Relaxed crystal structures

BaPtCl6 (R-3), relaxed in r2SCAN:
{"group": "R-3", "cell": {"a": 6.523, "c": 18.155}, "sites": [["Pt", "3a", 0, 0, 0], ["Ba", "3b", 0, 0, 0.5], ["Cl", "18f", 0.3219, 0.2487, 0.0738]]}

BaLaAgCl6 (P-6), relaxed in r2SCAN:
{"group": "P-6", "cell": {"a": 7.757, "c": 4.515}, "sites": [["Ag", "1a", 0, 0, 0], ["Ba", "1d", "1/3", "2/3", 0.5], ["La", "1e", "2/3", "1/3", 0], ["Cl", "3j", 0.0656, 0.3613, 0], ["Cl", "3k", 0.3994, 0.3014, 0.5]]}

Ba2SrBr4Cl2 (Pm), relaxed in r2SCAN:
{"group": "Pm", "cell": {"a": 8.147, "b": 4.839, "c": 8.126, "beta": 118.76}, "sites": [["Ba", "1b", 0, 0.5, 0], ["Ba", "1a", 0.3115, 0, 0.651], ["Sr", "1a", 0.6499, 0, 0.3075], ["Cl", "1a", 0.2556, 0, 0.003], ["Cl", "1a", 0.9779, 0, 0.2429], ["Br", "1a", 0.7376, 0, 0.724], ["Br", "1b", 0.5821, 0.5, 0.0037], ["Br", "1b", 0.9932, 0.5, 0.5762], ["Br", "1b", 0.4041, 0.5, 0.3978]]}

BaSr2Br5Cl (Pm), relaxed in r2SCAN:
{"group": "Pm", "cell": {"a": 8.211, "b": 4.675, "c": 8.258, "beta": 119.69}, "sites": [["Sr", "1b", 0, 0.5, 0], ["Ba", "1a", 0.3147, 0, 0.6738], ["Sr", "1a", 0.6376, 0, 0.3233], ["Cl", "1a", 0.241, 0, 0.0088], ["Br", "1a", 0.976, 0, 0.2476], ["Br", "1a", 0.7373, 0, 0.7423], ["Br", "1b", 0.5745, 0.5, 0.0093], ["Br", "1b", 0.9853, 0.5, 0.5946], ["Br", "1b", 0.3977, 0.5, 0.3978]]}

BaSr2Br5Cl (Pm), relaxed in HSE06:
{"group": "Pm", "cell": {"a": 8.211, "b": 4.702, "c": 8.256, "beta": 119.63}, "sites": [["Sr", "1b", 0, 0.5, 0], ["Ba", "1a", 0.3143, 0, 0.6744], ["Sr", "1a", 0.6358, 0, 0.3226], ["Cl", "1a", 0.2411, 0, 0.0092], ["Br", "1a", 0.9753, 0, 0.2482], ["Br", "1a", 0.7365, 0, 0.7416], ["Br", "1b", 0.5743, 0.5, 0.0092], ["Br", "1b", 0.9881, 0.5, 0.5969], ["Br", "1b", 0.3973, 0.5, 0.3972]]}

BaSr2Br5Cl (P3m1), relaxed in r2SCAN:
{"group": "P3m1", "cell": {"a": 5.275, "c": 12.885}, "sites": [["Ba", "1a", 0, 0, 0], ["Sr", "1c", "2/3", "1/3", 0.3462], ["Sr", "1b", "1/3", "2/3", 0.6569], ["Br", "1a", 0, 0, 0.2623], ["Br", "1a", 0, 0, 0.734], ["Br", "1c", "2/3", "1/3", 0.0946], ["Cl", "1c", "2/3", "1/3", 0.5801], ["Br", "1b", "1/3", "2/3", 0.4193], ["Br", "1b", "1/3", "2/3", 0.9048]]}

BaSr2Br5Cl (Amm2), relaxed in r2SCAN:
{"group": "Amm2", "cell": {"a": 9.32, "b": 14.265, "c": 8.282}, "sites": [["Ba", "4d", 0, 0.166, 0], ["Sr", "4c", 0.2636, 0, 0.4931], ["Sr", "4e", 0.5, 0.1713, 0.0099], ["Br", "2a", 0, 0, 0.7455], ["Br", "2b", 0.5, 0, 0.7603], ["Br", "4c", 0.2603, 0, 0.0964], ["Br", "4d", 0, 0.124, 0.3765], ["Br", "8f", 0.261, 0.2056, 0.7023], ["Cl", "4e", 0.5, 0.1278, 0.3731]]}
